Relaxed crystal structures

Tl2ZrBr6 (P4/mnc), relaxed in r2SCAN+rVV10:
{"group": "P4/mnc", "cell": {"a": 7.224, "c": 10.898}, "sites": [["Tl", "4d", 0, 0.5, 0.25], ["Zr", "2a", 0, 0, 0], ["Br", "4e", 0, 0, 0.2425], ["Br", "8h", 0.3026, 0.1993, 0]]}

Tl2BrF (R-3m), relaxed in r2SCAN+rVV10:
{"group": "R-3m", "cell": {"a": 4.24, "c": 20.922}, "sites": [["Tl", "6c", 0, 0, 0.2692], ["F", "3a", 0, 0, 0], ["Br", "3b", 0, 0, 0.5]]}

Tl2BrF (I4/mcm), relaxed in r2SCAN+rVV10:
{"group": "I4/mcm", "cell": {"a": 7.65, "c": 7.31}, "sites": [["Tl", "8h", 0.1727, 0.6727, 0], ["F", "4b", 0, 0.5, 0.25], ["Br", "4a", 0, 0, 0.25]]}

Tl5OBr3 (I4/mcm), relaxed in r2SCAN+rVV10:
{"group": "I4/mcm", "cell": {"a": 8.9, "c": 14.173}, "sites": [["Tl", "16l", 0.1499, 0.6499, 0.1545], ["Tl", "4c", 0, 0, 0], ["O", "4b", 0, 0.5, 0.25], ["Br", "4a", 0, 0, 0.25], ["Br", "8h", 0.6397, 0.1397, 0]]}

KTlBr2 (R-3m), relaxed in r2SCAN+rVV10:
{"group": "R-3m", "cell": {"a": 4.628, "c": 23.007}, "sites": [["K", "3a", 0, 0, 0], ["Tl", "3b", 0, 0, 0.5], ["Br", "6c", 0, 0, 0.2524]]}

TlBrCl (I41), relaxed in r2SCAN+rVV10:
{"group": "I4_1", "cell": {"a": 7.112, "c": 15.61}, "sites": [["Tl", "4a", 0, 0, -0.0094], ["Tl", "4a", 0, 0, 0.5], ["Br", "8b", 0.2439, 0.1701, 0.0876], ["Cl", "8b", 0.1665, 0.7514, 0.9104]]}
